Relaxed point defects in Cu10Hg3Zn2Sn5S20 (C2)

Each is one defect in a periodic cell, named by the atoms that it adds and removes. Nearby atoms may have rearranged, and its site needn't be the most stable one. Unless it was free, the lattice is the bulk crystal's, which may come from another functional.

One S vacancy (Cu30Hg9S59Sn15Zn6, charge -2), relaxed in r2SCAN:
119
Lattice="6.1092 -8.2626 -0.001 6.1092 8.2626 -0.001 -0.2057 0 24.6166" pbc="T T T"
S 4.121 -4.054 0.59
S 10.236 -1.278 0.626
S 4.148 1.45 0.571
Cu 2.45 0.053 1.207
Cu 8.534 2.809 1.237
Cu 8.561 -2.664 1.311
S 6.846 -6.893 2.015
S 6.824 -1.369 2.042
S 6.816 4.13 2.007
Sn 4.867 -2.738 2.49
Sn 10.992 0.039 2.509
Sn 4.862 2.76 2.478
S 9.009 -4.146 3.029
S 2.877 -1.394 2.97
S 8.99 1.367 2.987
Cu 7.277 -5.458 3.747
Cu 7.263 5.564 3.735
Cu 7.271 0.063 3.765
S 5.606 -4.038 4.446
S 5.603 1.479 4.451
S 5.611 6.989 4.456
Hg 9.698 -2.749 5.024
Hg 3.571 0.007 4.978
Hg 9.679 2.765 5.001
S 7.659 -1.267 5.619
S 1.547 1.49 5.617
S 7.648 4.247 5.599
Cu 6.032 -2.737 6.299
Cu 12.144 0.023 6.308
Cu 6.029 2.78 6.298
S 4.281 -1.425 7.009
S 10.39 1.327 7.022
S 4.289 4.078 7.046
Sn 2.311 -2.756 7.531
Sn 8.421 -0.007 7.552
Sn 2.315 2.746 7.551
S 6.517 -4.084 8.11
S 6.514 1.427 8.107
S 6.515 6.931 8.11
Cu 4.798 -5.497 8.746
Cu 4.791 0.016 8.733
Cu 4.796 5.53 8.757
S 9.105 -1.45 9.412
S 2.998 1.303 9.408
S 9.104 4.06 9.382
Zn 7.219 -2.77 9.936
Zn 1.113 -0.014 9.93
Zn 7.218 2.752 9.923
S 5.342 -1.435 10.442
S 5.35 -6.95 10.454
S 5.344 4.074 10.464
Cu 3.571 -2.763 11.102
Cu 9.698 -0.015 11.137
Cu 3.581 2.74 11.137
S 7.935 -4.124 11.719
S 1.827 -1.369 11.71
S 7.935 1.386 11.698
Sn 6.034 -5.546 12.342
Sn 6.021 -0.015 12.317
Sn 6.029 5.485 12.342
S 4.103 -4.139 12.858
S 10.23 -1.365 12.925
S 4.113 1.387 12.918
Cu 8.493 -2.771 13.53
Cu 2.375 -0.013 13.526
Cu 8.48 2.742 13.502
S 6.722 -6.961 14.203
S 6.71 -1.443 14.154
S 6.712 4.056 14.184
Zn 4.786 -2.738 14.638
Zn 10.945 -0.028 14.76
Zn 4.829 2.728 14.758
S 2.935 -1.467 15.22
S 9.046 1.289 15.207
S 2.955 4.054 15.241
Cu 7.246 0.006 15.882
Cu 7.274 5.5 15.92
Cu 7.33 -5.59 15.971
S 5.494 -4.155 16.346
S 5.526 1.393 16.531
S 5.547 6.914 16.542
Sn 3.531 0.043 17.131
Sn 9.681 2.743 17.083
Sn 9.768 -2.82 17.169
S 7.779 -1.438 17.576
S 7.701 4.045 17.634
S 1.7 1.458 17.825
Cu 5.911 -2.628 17.932
Cu 0.008 0.023 18.33
Cu 5.884 2.792 18.355
S 10.403 1.339 18.938
S 4.434 -1.325 18.995
S 4.205 4.143 19.072
Hg 6.74 -4.726 19.47
Hg 2.355 -2.691 19.589
Hg 8.376 -0.138 19.735
S 6.399 1.445 20.167
S 6.414 6.947 20.206
Cu 4.705 5.506 20.824
Cu 4.466 -5.802 20.864
Cu 4.683 0.067 20.87
S 2.992 1.51 21.456
S 3.086 -4.171 21.601
S 9.18 -1.414 21.714
Sn 7.217 -3.031 21.92
Sn 1.181 0.079 22.031
Sn 7.185 2.752 22.068
S 5.258 -1.434 22.529
S 5.256 -6.933 22.637
S 5.214 4.083 22.579
Cu 3.567 -2.725 23.347
Cu 3.463 2.745 23.307
Cu 9.605 0.038 23.412
S 1.861 -1.277 23.983
S 7.937 1.484 24.028
S 8.052 -3.999 24.135
Hg 6.046 -5.411 24.537
Hg 5.935 -0.094 24.481
Hg 5.95 5.541 24.516

One S vacancy (Cu30Hg9S59Sn15Zn6, charge -1, atomic moments summing to 0.8 μB), relaxed in r2SCAN:
119
Lattice="6.1092 -8.2626 -0.001 6.1092 8.2626 -0.001 -0.2057 0 24.6166" pbc="T T T"
S 4.124 -4.052 0.586
S 10.244 -1.291 0.615
S 4.142 1.454 0.55
Cu 2.464 0.042 1.208
Cu 8.542 2.8 1.236
Cu 8.565 -2.689 1.285
S 6.851 -6.911 2.012
S 6.828 -1.384 2.022
S 6.825 4.123 2.008
Sn 4.866 -2.743 2.501
Sn 10.986 0.029 2.511
Sn 4.869 2.751 2.473
S 9.009 -4.162 2.998
S 2.884 -1.395 2.971
S 8.996 1.365 2.985
Cu 7.283 -5.468 3.744
Cu 7.273 5.561 3.74
Cu 7.276 0.056 3.751
S 5.614 -4.046 4.438
S 5.608 1.472 4.437
S 5.611 6.979 4.447
Hg 9.689 -2.752 5.014
Hg 3.573 0.008 4.997
Hg 9.68 2.767 5.015
S 7.658 -1.271 5.608
S 1.546 1.483 5.613
S 7.651 4.243 5.603
Cu 6.033 -2.741 6.296
Cu 12.143 0.016 6.304
Cu 6.03 2.771 6.294
S 4.285 -1.43 7.01
S 10.393 1.323 7.019
S 4.287 4.077 7.026
Sn 2.311 -2.756 7.54
Sn 8.42 -0.007 7.546
Sn 2.312 2.747 7.547
S 6.514 -4.087 8.107
S 6.512 1.423 8.104
S 6.513 6.931 8.111
Cu 4.793 -5.497 8.743
Cu 4.79 0.013 8.735
Cu 4.791 5.523 8.746
S 9.102 -1.451 9.403
S 2.994 1.303 9.402
S 9.101 4.058 9.391
Zn 7.213 -2.764 9.93
Zn 1.105 -0.005 9.93
Zn 7.21 2.752 9.922
S 5.338 -6.943 10.459
S 5.334 -1.436 10.45
S 5.333 4.073 10.459
Cu 3.568 -2.77 11.115
Cu 9.687 -0.017 11.13
Cu 3.572 2.738 11.131
S 7.929 -4.122 11.715
S 1.821 -1.368 11.713
S 7.93 1.387 11.702
Sn 6.022 -5.532 12.338
Sn 6.017 -0.014 12.317
Sn 6.018 5.489 12.329
S 4.098 -4.124 12.9
S 10.215 -1.369 12.919
S 4.102 1.38 12.913
Cu 8.478 -2.773 13.524
Cu 2.365 -0.021 13.524
Cu 8.473 2.736 13.506
S 6.711 -6.955 14.196
S 6.703 -1.439 14.168
S 6.704 4.062 14.178
Zn 4.792 -2.729 14.684
Zn 10.944 -0.031 14.734
Zn 4.817 2.736 14.723
S 9.039 1.284 15.218
S 2.94 4.052 15.24
S 2.926 -1.441 15.257
Cu 7.237 0.007 15.895
Cu 7.261 5.5 15.91
Cu 7.32 -5.589 15.957
S 5.505 -4.156 16.415
S 5.515 1.411 16.526
S 5.532 6.91 16.531
Sn 3.548 0.064 17.134
Sn 9.669 2.744 17.082
Sn 9.764 -2.826 17.156
S 7.79 -1.428 17.603
S 7.692 4.049 17.631
S 1.678 1.424 17.795
Cu 5.925 -2.618 17.97
Cu -0.009 -0.008 18.318
Cu 5.876 2.802 18.355
S 10.465 1.388 18.948
S 4.412 -1.305 19.001
S 4.179 4.134 19.072
Hg 6.914 -4.71 19.598
Hg 2.347 -2.711 19.586
Hg 8.412 -0.084 19.716
S 6.416 1.455 20.161
S 6.41 6.939 20.198
Cu 4.703 5.499 20.818
Cu 4.499 -5.778 20.876
Cu 4.696 0.087 20.876
S 2.983 1.498 21.441
S 3.088 -4.17 21.6
S 9.184 -1.407 21.7
Sn 7.219 -2.943 21.943
Sn 1.185 0.055 22.029
Sn 7.185 2.757 22.074
S 5.254 -1.435 22.505
S 5.274 -6.939 22.633
S 5.216 4.087 22.579
Cu 3.57 -2.721 23.346
Cu 3.455 2.75 23.284
Cu 9.625 0.05 23.414
S 1.869 -1.284 23.98
S 7.939 1.475 24.02
S 8.015 -4.006 24.073
Hg 5.93 -0.084 24.507
Hg 5.964 5.524 24.538
Hg 6.017 -5.436 24.587

One Hg vacancy (Cu30Hg8S60Sn15Zn6, charge -2), relaxed in r2SCAN:
119
Lattice="6.1092 -8.2626 -0.001 6.1092 8.2626 -0.001 -0.2057 0 24.6166" pbc="T T T"
Hg 6.113 0 -0.003
Hg 6.112 5.578 0.003
S 4.249 -4.19 0.558
S 10.159 -1.314 0.621
S 4.076 1.443 0.596
Cu 8.468 -2.789 1.171
Cu 2.33 0.06 1.222
Cu 8.605 2.803 1.223
S 6.758 -6.811 1.853
S 6.789 -1.431 2.018
S 6.829 4.08 1.995
Sn 4.805 -2.815 2.4
Sn 11.021 0.09 2.441
Sn 4.828 2.777 2.485
S 2.85 -1.408 2.943
S 8.942 -4.166 2.975
S 8.955 1.319 2.971
Cu 7.194 -5.511 3.648
Cu 7.226 0.017 3.731
Cu 7.239 5.545 3.712
S 5.576 -4.032 4.415
S 5.576 1.465 4.429
S 5.583 6.989 4.411
Hg 9.667 -2.721 4.924
Hg 3.523 0.001 4.926
Hg 9.666 2.767 4.92
S 7.618 -1.276 5.606
S 1.507 1.502 5.568
S 7.624 4.237 5.592
Cu 5.981 -2.736 6.268
Cu 12.113 0.029 6.263
Cu 5.991 2.778 6.276
S 4.244 -1.415 6.994
S 10.359 1.333 6.992
S 4.245 4.093 6.992
Sn 2.279 -2.752 7.51
Sn 8.391 0.004 7.513
Sn 2.279 2.75 7.501
S 6.475 -4.084 8.093
S 6.475 1.427 8.097
S 6.475 6.937 8.092
Cu 4.743 -5.489 8.714
Cu 4.741 0.023 8.717
Cu 4.743 5.531 8.714
S 9.056 -1.443 9.394
S 2.947 1.312 9.394
S 9.056 4.065 9.39
Zn 7.18 -2.774 9.907
Zn 1.072 -0.018 9.91
Zn 7.18 2.737 9.91
S 5.31 -6.933 10.438
S 5.31 -1.425 10.438
S 5.31 4.085 10.437
Cu 3.55 -2.764 11.108
Cu 9.66 -0.009 11.108
Cu 3.55 2.746 11.108
S 7.915 -4.114 11.709
S 1.806 -1.36 11.709
S 7.915 1.395 11.709
Sn 6.006 -5.524 12.303
Sn 6.006 -0.016 12.303
Sn 6.006 5.493 12.303
S 4.097 -4.116 12.901
S 10.206 -1.362 12.901
S 4.097 1.393 12.901
Cu 8.467 -2.761 13.509
Cu 2.358 -0.007 13.508
Cu 8.468 2.747 13.509
S 6.7 -6.933 14.17
S 6.699 -1.425 14.171
S 6.7 4.085 14.172
Zn 4.831 -2.774 14.706
Zn 10.939 -0.018 14.703
Zn 4.831 2.737 14.703
S 2.952 -1.447 15.219
S 9.063 1.308 15.219
S 2.953 4.062 15.223
Cu 7.273 -5.499 15.901
Cu 7.275 0.012 15.899
Cu 7.273 5.52 15.901
S 5.538 -4.085 16.515
S 5.54 1.426 16.513
S 5.54 6.937 16.517
Sn 9.734 -2.751 17.097
Sn 3.62 0.005 17.093
Sn 9.733 2.752 17.106
S 7.767 -1.42 17.618
S 1.651 1.329 17.62
S 7.766 4.088 17.62
Cu 6.037 -2.74 18.35
Cu 6.028 2.775 18.343
Cu -0.093 0.025 18.354
S 4.395 -1.275 19.002
S 10.504 1.5 19.038
S 4.39 4.238 19.018
Hg 2.355 -2.722 19.693
Hg 8.493 0.001 19.691
Hg 2.351 2.772 19.695
S 6.431 -4.039 20.198
S 6.433 1.458 20.185
S 6.43 6.981 20.201
Cu 4.786 0.007 20.886
Cu 4.78 5.534 20.907
Cu 4.819 -5.524 20.963
S 3.073 -4.167 21.638
S 3.058 1.322 21.641
S 9.164 -1.41 21.666
Sn 7.184 2.777 22.122
Sn 7.207 -2.817 22.21
Sn 0.993 0.086 22.165
S 5.22 -1.439 22.596
S 5.185 4.075 22.622
S 5.259 -6.81 22.762
Cu 9.688 0.065 23.391
Cu 3.41 2.809 23.395
Cu 3.552 -2.795 23.457
S 1.854 -1.314 23.989
S 7.94 1.449 24.016
S 7.768 -4.181 24.064

One Zn vacancy (Cu30Hg9S60Sn15Zn5, charge -2), loosely relaxed in r2SCAN:
119
Lattice="6.1092 -8.2626 -0.001 6.1092 8.2626 -0.001 -0.2057 0 24.6166" pbc="T T T"
Hg 6.107 -5.51 0.032
Hg 6.111 0.003 0.038
Hg 6.106 5.506 0.032
S 4.089 -4.027 0.6
S 10.193 -1.275 0.578
S 4.09 1.48 0.601
Cu 8.533 -2.715 1.255
Cu 2.422 0.038 1.263
Cu 8.533 2.792 1.259
S 6.812 -6.904 2.036
S 6.814 -1.399 2.039
S 6.813 4.111 2.035
Sn 10.939 0.01 2.535
Sn 4.828 -2.735 2.553
Sn 4.832 2.772 2.552
S 8.977 -4.133 2.994
S 2.867 -1.376 3.005
S 8.981 1.373 2.996
Cu 7.275 -5.452 3.788
Cu 7.27 0.058 3.781
Cu 7.263 5.568 3.784
S 5.589 -4.052 4.446
S 5.578 1.452 4.449
S 5.581 6.975 4.441
Hg 9.646 -2.745 5.109
Hg 3.513 0.007 5.141
Hg 9.633 2.769 5.116
S 7.628 -1.257 5.629
S 1.517 1.497 5.629
S 7.636 4.241 5.615
Cu 6.017 -2.761 6.321
Cu 6.016 2.761 6.322
Cu 6.044 8.228 6.336
S 4.262 -1.466 7.036
S 10.41 1.311 7.019
S 4.263 4.062 7.023
Sn 2.198 -2.684 7.598
Sn 8.421 0.01 7.579
Sn 2.322 2.68 7.651
S 6.505 -4.111 8.1
S 6.496 1.414 8.117
S 6.469 6.96 8.14
Cu 4.729 0.045 8.744
Cu 4.813 5.522 8.734
Cu 4.777 -5.512 8.791
S 9.085 -1.466 9.403
S 2.949 1.264 9.428
S 9.086 4.071 9.369
Zn 7.181 -2.774 9.917
Zn 7.206 2.783 9.925
S 5.333 -6.979 10.421
S 5.3 -1.448 10.438
S 5.318 4.074 10.471
Cu 3.508 -2.759 11.135
Cu 9.705 0.005 11.109
Cu 3.544 2.72 11.07
S 7.9 -4.135 11.7
S 1.821 -1.329 11.654
S 7.915 1.376 11.697
Sn 5.966 -5.582 12.204
Sn 5.982 -0.002 12.27
Sn 6.097 5.554 12.254
S 4.095 -4.131 12.906
S 10.209 -1.393 12.898
S 4.065 1.376 12.902
Cu 2.312 -0.05 13.447
Cu 8.455 -2.785 13.476
Cu 8.45 2.739 13.477
S 6.682 -6.937 14.149
S 6.689 -1.428 14.145
S 6.675 4.066 14.158
Zn 4.823 -2.769 14.64
Zn 10.946 -0.021 14.632
Zn 4.823 2.737 14.639
S 2.934 -1.45 15.21
S 9.042 1.289 15.205
S 2.924 4.046 15.212
Cu 7.234 -5.499 15.85
Cu 7.242 0.01 15.854
Cu 7.255 5.515 15.85
S 5.523 -4.075 16.503
S 5.52 1.425 16.502
S 5.531 6.932 16.5
Sn 9.73 -2.756 17.028
Sn 3.62 -0.012 17.039
Sn 9.728 2.752 17.025
S 7.745 -1.439 17.582
S 1.639 1.316 17.583
S 7.749 4.069 17.588
Cu 6.005 -2.74 18.314
Cu -0.102 0.011 18.308
Cu 6.005 2.765 18.308
S 4.388 -1.255 19.011
S 10.493 1.499 18.989
S 4.383 4.253 18.993
Hg 2.385 -2.757 19.559
Hg 8.488 0.004 19.551
Hg 2.384 2.748 19.557
S 6.44 -4.051 20.165
S 6.436 1.46 20.165
S 6.439 6.967 20.163
Cu 4.762 -5.456 20.849
Cu 4.765 0.054 20.865
Cu 4.763 5.561 20.851
S 3.046 -4.136 21.627
S 9.152 -1.381 21.613
S 3.045 1.373 21.628
Sn 7.181 -2.738 22.085
Sn 1.071 0.014 22.087
Sn 7.18 2.77 22.085
S 5.211 -6.899 22.581
S 5.214 -1.392 22.594
S 5.21 4.117 22.582
Cu 3.496 -2.703 23.378
Cu 9.602 0.055 23.363
Cu 3.499 2.806 23.379
S 7.924 -4.031 24.017
S 1.814 -1.276 24.021
S 7.924 1.48 24.017

One Sn vacancy (Cu30Hg9S60Sn14Zn6, charge -4), loosely relaxed in r2SCAN:
119
Lattice="6.1092 -8.2626 -0.001 6.1092 8.2626 -0.001 -0.2057 0 24.6166" pbc="T T T"
S 4.172 -4.136 0.597
S 10.194 -1.335 0.571
S 4.061 1.472 0.628
Cu 8.501 -2.731 1.212
Cu 2.374 0.016 1.2
Cu 8.493 2.82 1.198
S 6.788 4.179 1.922
S 6.807 -6.897 1.996
S 6.787 -1.393 1.993
Sn 4.83 -2.763 2.448
Sn 10.966 0.008 2.415
Sn 4.889 2.809 2.454
S 8.954 1.341 2.948
S 8.961 -4.165 2.982
S 2.86 -1.398 2.984
Cu 7.221 -5.476 3.706
Cu 7.219 0.043 3.708
Cu 7.233 5.541 3.683
S 5.583 6.993 4.427
S 5.589 -4.03 4.452
S 5.593 1.497 4.451
Hg 9.667 -2.729 4.921
Hg 3.572 0.007 4.929
Hg 9.661 2.764 4.901
S 7.626 -1.253 5.597
S 1.531 1.497 5.601
S 7.633 4.261 5.587
Cu 5.997 -2.708 6.279
Cu 12.111 0.045 6.267
Cu 6.003 2.812 6.286
S 4.257 -1.406 7.031
S 10.358 1.351 6.998
S 4.247 4.108 7.011
Sn 2.29 -2.747 7.517
Sn 8.394 0.014 7.515
Sn 2.286 2.758 7.525
S 6.485 -4.067 8.101
S 6.486 1.446 8.101
S 6.487 6.95 8.094
Cu 4.752 -5.47 8.722
Cu 4.758 0.048 8.737
Cu 4.756 5.549 8.73
S 9.061 -1.432 9.393
S 2.955 1.32 9.414
S 9.064 4.075 9.402
Zn 7.184 -2.763 9.921
Zn 1.074 -0.012 9.922
Zn 7.186 2.747 9.922
S 5.317 -6.925 10.436
S 5.322 -1.412 10.45
S 5.321 4.094 10.444
Cu 3.557 -2.752 11.122
Cu 9.661 0.003 11.111
Cu 3.56 2.756 11.131
S 7.916 -4.103 11.709
S 1.807 -1.349 11.715
S 7.916 1.407 11.708
Sn 6.008 -5.523 12.329
Sn 6.011 -0.009 12.338
Sn 6.009 5.494 12.34
S 4.109 -4.095 12.91
S 10.208 -1.345 12.891
S 4.108 1.41 12.921
Cu 8.48 -2.749 13.523
Cu 2.369 0.002 13.537
Cu 8.474 2.768 13.519
S 6.7 -6.935 14.179
S 6.708 -1.426 14.186
S 6.705 4.083 14.196
Zn 10.908 0.008 14.73
Zn 4.822 -2.755 14.758
Zn 4.827 2.736 14.774
S 2.951 -1.44 15.236
S 9.042 1.326 15.217
S 2.949 4.065 15.217
Cu 7.289 -5.504 15.931
Cu 7.284 0.007 15.937
Cu 7.28 5.503 15.953
S 5.534 -4.094 16.508
S 5.545 1.415 16.544
S 5.518 6.924 16.47
Sn 9.739 -2.769 17.143
Sn 9.674 2.803 17.134
Sn 3.605 -0.001 17.168
S 7.766 -1.432 17.635
S 1.632 1.318 17.616
S 7.771 4.157 17.71
Cu -0.07 -0.044 18.338
Cu 6.028 -2.756 18.361
Cu 6.041 2.814 18.366
S 4.391 -1.307 19.035
S 10.534 1.477 18.957
S 4.284 4.142 19.005
Hg 8.509 0.08 19.693
Hg 2.143 -2.424 20.049
Hg 2.343 2.507 19.951
S 6.41 -4.115 20.161
S 6.416 1.44 20.198
S 6.269 7.1 20.243
Cu 4.79 5.511 20.818
Cu 4.805 -5.61 20.939
Cu 4.704 0.023 20.902
S 3.113 -4.185 21.626
S 9.155 -1.451 21.621
S 2.968 1.124 21.778
Sn 7.18 -2.798 22.074
Sn 7.178 2.815 22.086
S 5.303 -7.172 22.454
S 5.207 -1.477 22.591
S 5.145 4.072 22.589
Cu 9.655 0.019 23.332
Cu 3.436 2.691 23.301
Cu 3.452 -2.758 23.415
S 1.978 -1.146 23.938
S 7.927 -4.081 24.028
S 7.934 1.453 23.99
Hg 5.908 -5.728 24.228
Hg 6.123 5.817 24.155
Hg 5.868 0.058 24.5

One Sn vacancy (Cu30Hg9S60Sn14Zn6, charge -3, atomic moments summing to 0.8 μB), relaxed in r2SCAN:
119
Lattice="6.1092 -8.2626 -0.001 6.1092 8.2626 -0.001 -0.2057 0 24.6166" pbc="T T T"
S 4.183 -4.131 0.577
S 10.194 -1.328 0.572
S 4.086 1.474 0.63
Cu 8.511 -2.744 1.215
Cu 2.396 -0.011 1.18
Cu 8.513 2.825 1.201
S 6.803 4.181 1.918
S 6.825 -6.91 1.995
S 6.803 -1.4 2
Sn 4.842 -2.768 2.447
Sn 10.967 0.01 2.433
Sn 4.9 2.816 2.464
S 8.966 1.351 2.947
S 8.976 -4.164 2.985
S 2.877 -1.401 2.977
Cu 7.238 -5.476 3.711
Cu 7.239 0.049 3.716
Cu 7.242 5.547 3.685
S 5.592 -4.036 4.438
S 5.603 1.498 4.442
S 5.589 6.99 4.421
Hg 9.668 -2.73 4.943
Hg 3.578 0.014 4.935
Hg 9.66 2.764 4.929
S 7.633 -1.254 5.598
S 1.535 1.493 5.601
S 7.637 4.262 5.585
Cu 6.002 -2.716 6.277
Cu 12.117 0.036 6.269
Cu 6.012 2.807 6.286
S 4.263 -1.406 7.02
S 10.366 1.345 6.998
S 4.256 4.105 7.011
Sn 2.293 -2.743 7.518
Sn 8.396 0.015 7.522
Sn 2.291 2.762 7.525
S 6.489 -4.07 8.096
S 6.49 1.446 8.101
S 6.49 6.948 8.093
Cu 4.757 -5.472 8.722
Cu 4.759 0.047 8.734
Cu 4.759 5.549 8.731
S 9.064 -1.432 9.393
S 2.957 1.321 9.405
S 9.07 4.077 9.394
Zn 7.186 -2.762 9.921
Zn 1.076 -0.009 9.922
Zn 7.19 2.754 9.923
S 5.316 -6.925 10.439
S 5.32 -1.413 10.447
S 5.318 4.094 10.447
Cu 3.556 -2.753 11.12
Cu 9.662 0.001 11.115
Cu 3.559 2.753 11.13
S 7.914 -4.108 11.711
S 1.805 -1.352 11.714
S 7.914 1.405 11.709
Sn 6.005 -5.522 12.326
Sn 6.006 -0.007 12.331
Sn 6.005 5.497 12.335
S 4.1 -4.103 12.907
S 10.203 -1.348 12.901
S 4.102 1.406 12.924
Cu 8.472 -2.754 13.522
Cu 2.361 0 13.531
Cu 8.465 2.765 13.517
S 6.693 -6.935 14.18
S 6.699 -1.425 14.181
S 6.697 4.086 14.196
Zn 4.811 -2.752 14.737
Zn 10.902 0.009 14.733
Zn 4.822 2.739 14.766
S 2.939 -1.439 15.239
S 9.033 1.332 15.227
S 2.94 4.063 15.226
Cu 7.275 -5.507 15.931
Cu 7.272 0.008 15.926
Cu 7.272 5.503 15.953
S 5.522 -4.093 16.503
S 5.536 1.415 16.544
S 5.505 6.922 16.487
Sn 9.727 -2.777 17.139
Sn 3.601 0 17.148
Sn 9.667 2.809 17.12
S 7.756 -1.439 17.626
S 1.62 1.305 17.622
S 7.76 4.15 17.713
Cu 6.022 -2.767 18.354
Cu -0.09 -0.067 18.374
Cu 6.023 2.81 18.361
S 4.399 -1.299 19.031
S 10.502 1.484 18.956
S 4.281 4.147 19.02
Hg 8.502 0.038 19.672
Hg 2.162 -2.368 19.937
Hg 2.332 2.462 19.926
S 6.421 -4.123 20.153
S 6.425 1.439 20.189
S 6.259 7.105 20.293
Cu 4.774 5.509 20.814
Cu 4.75 -5.552 20.926
Cu 4.714 0.047 20.905
S 3.07 -4.15 21.611
S 9.134 -1.458 21.632
S 2.995 1.15 21.8
Sn 7.177 -2.822 22.079
Sn 7.177 2.799 22.083
S 5.244 -7.12 22.427
S 5.219 -1.479 22.581
S 5.184 4.095 22.603
Cu 9.638 0.048 23.338
Cu 3.483 2.722 23.306
Cu 3.455 -2.764 23.419
S 1.981 -1.143 23.899
S 7.928 -4.095 24.032
S 7.92 1.454 23.997
Hg 5.951 -5.787 24.276
Hg 6.114 5.847 24.253
Hg 5.872 0.018 24.524

One interstitial S atom (Cu30Hg9S61Sn15Zn6, charge -2), loosely relaxed in r2SCAN:
121
Lattice="6.1092 -8.2626 -0.001 6.1092 8.2626 -0.001 -0.2057 0 24.6166" pbc="T T T"
Hg 6.187 0.014 0.006
Hg 6.16 -5.733 0.131
Hg 6.045 5.565 0.11
S 10.12 -1.248 0.165
S 4.193 1.405 0.542
S 4.169 -4.106 0.581
Cu 8.447 -2.845 1.22
Cu 2.457 0.01 1.202
Cu 8.578 2.734 1.225
S 6.812 -1.426 2.029
S 6.893 4.06 1.993
S 6.645 -7.239 2.076
S 8.342 -4.984 2.434
Sn 4.871 -2.79 2.514
Sn 10.852 -0.468 2.536
Sn 4.654 2.972 2.477
S 9.942 -2.73 2.925
S 9.004 1.219 2.913
S 2.907 -1.422 2.963
Cu 7.299 5.523 3.738
Cu 7.216 0.063 3.759
Cu 6.931 -5.776 3.938
S 5.542 1.568 4.367
S 5.523 -4.07 4.504
S 5.959 7.109 4.759
Hg 3.559 0.09 4.918
Hg 9.641 2.581 4.905
Hg 9.935 -2.507 5.401
S 7.625 -1.227 5.648
S 7.691 4.185 5.618
S 1.52 1.444 5.789
Cu 5.989 -2.699 6.301
Cu 6.018 2.767 6.267
Cu 6.026 -8.189 6.624
S 4.234 -1.378 6.998
S 10.339 1.363 7.094
S 4.342 4.081 7.163
Sn 2.288 -2.738 7.511
Sn 8.351 0.044 7.575
Sn 2.296 2.832 7.587
S 6.461 -4.033 8.137
S 6.448 1.468 8.141
S 6.509 6.893 8.293
Cu 4.711 0.054 8.719
Cu 4.75 -5.44 8.777
Cu 4.739 5.556 8.864
S 9.046 -1.411 9.443
S 9.065 4.107 9.419
S 2.957 1.353 9.451
Zn 7.155 -2.716 9.927
Zn 7.188 2.802 9.921
Zn 1.113 0.032 9.99
S 5.28 -1.387 10.445
S 5.319 -6.915 10.476
S 5.304 4.081 10.538
Cu 3.534 -2.719 11.124
Cu 9.659 0.037 11.14
Cu 3.524 2.774 11.164
S 7.893 -4.073 11.719
S 7.906 1.435 11.712
S 1.819 -1.325 11.784
Sn 5.995 -5.487 12.32
Sn 5.992 0.026 12.289
Sn 6.014 5.528 12.345
S 4.083 -4.079 12.904
S 10.201 -1.33 12.92
S 4.089 1.417 12.935
Cu 8.455 -2.722 13.5
Cu 8.451 2.793 13.495
Cu 2.352 0.041 13.551
S 6.679 -1.401 14.143
S 6.684 -6.907 14.184
S 6.697 4.103 14.204
Zn 4.805 -2.722 14.685
Zn 10.918 0.027 14.699
Zn 4.818 2.779 14.703
S 2.935 -1.421 15.237
S 9.041 1.345 15.197
S 2.937 4.089 15.202
Cu 7.253 0.06 15.832
Cu 7.274 -5.463 15.887
Cu 7.266 5.554 15.908
S 5.537 -4.055 16.464
S 5.539 1.454 16.493
S 5.533 6.965 16.495
Sn 9.738 2.792 17.046
Sn 9.735 -2.731 17.059
Sn 3.631 0.034 17.077
S 7.756 -1.405 17.513
S 1.656 1.347 17.587
S 7.773 4.103 17.605
Cu 6.026 -2.69 18.254
Cu -0.077 0.038 18.318
Cu 6.028 2.8 18.304
S 4.415 -1.245 18.983
S 10.504 1.51 18.952
S 4.39 4.246 18.965
Hg 8.441 0.068 19.511
Hg 2.404 -2.718 19.633
Hg 2.379 2.76 19.645
S 6.452 -4.02 20.051
S 6.429 1.489 20.143
S 6.451 6.967 20.134
Cu 4.807 -5.414 20.781
Cu 4.796 5.53 20.839
Cu 4.816 0.023 20.874
S 9.153 -1.387 21.43
S 3.085 -4.145 21.607
S 3.088 1.336 21.597
Sn 7.22 -2.767 22.021
Sn 1.102 -0.009 22.091
Sn 7.173 2.81 22.079
S 5.291 -6.842 22.48
S 5.269 -1.429 22.564
S 5.205 4.114 22.567
Cu 9.649 0.147 23.088
Cu 3.571 -2.746 23.394
Cu 3.514 2.766 23.378
S 7.874 -4.113 23.91
S 7.989 1.477 23.923
S 1.858 -1.327 23.985
